Relaxed point defects in AlTaO4 (I-4m2)

Each is one defect in a periodic cell, named by the atoms that it adds and removes. Nearby atoms may have rearranged, and its site needn't be the most stable one. Unless it was free, the lattice is the bulk crystal's, which may come from another functional.

One interstitial He atom (Al9HeO36Ta9), relaxed in r2SCAN with the lattice free:
55
Lattice="-5.7234 -5.7039 4.7407 -5.7234 5.7039 4.7407 -5.7234 5.7039 -4.7407" pbc="T T T"
He -7.641 5.694 -3.02
Ta -5.716 3.793 -2.355
O -3.813 3.726 -1.911
O -7.641 3.784 -1.917
O -7.641 7.603 -1.917
O -9.557 3.785 -0.373
O -5.725 3.785 -0.373
O -9.557 7.603 -0.373
Al -7.641 3.794 -0.005
Al -3.809 3.773 0
Al -7.641 7.593 -0.005
O -11.475 1.87 0.387
O -7.641 1.887 0.374
O -3.807 1.87 0.387
O -11.462 5.694 0.36
O -7.641 5.694 0.351
O -11.475 9.517 0.387
O -11.269 -0.01 1.948
O -7.641 -0.01 1.925
O -4.013 -0.01 1.948
O -11.456 3.787 1.908
O -7.641 3.796 1.901
O -3.826 3.787 1.908
O -11.456 7.6 1.908
O -7.641 7.591 1.901
Ta -11.459 5.694 2.345
Ta -7.641 -1.918 2.367
Ta -3.842 -1.911 2.386
Ta -11.44 1.891 2.386
Ta -7.641 1.897 2.367
Ta -3.842 1.891 2.386
Ta -7.641 5.694 2.362
O -5.746 -1.978 2.83
O -9.536 1.957 2.83
O -5.746 1.957 2.83
O -13.364 5.694 2.8
O -9.558 5.694 2.803
O -5.723 5.694 2.803
O -15.26 5.694 4.343
O -11.468 5.694 4.343
O -7.641 5.694 4.317
O -7.641 -1.911 4.366
O -11.448 1.899 4.367
O -7.641 1.891 4.366
Al -5.749 -1.931 4.74
Al -9.533 1.91 4.74
Al -5.749 1.91 4.74
Al -17.138 5.694 4.727
Al -13.364 5.694 4.727
Al -9.591 5.694 4.727
O -9.543 -0.01 5.101
O -13.364 3.796 5.115
O -9.53 3.813 5.128
O -9.55 1.897 6.649
Ta -9.546 -0.01 7.086
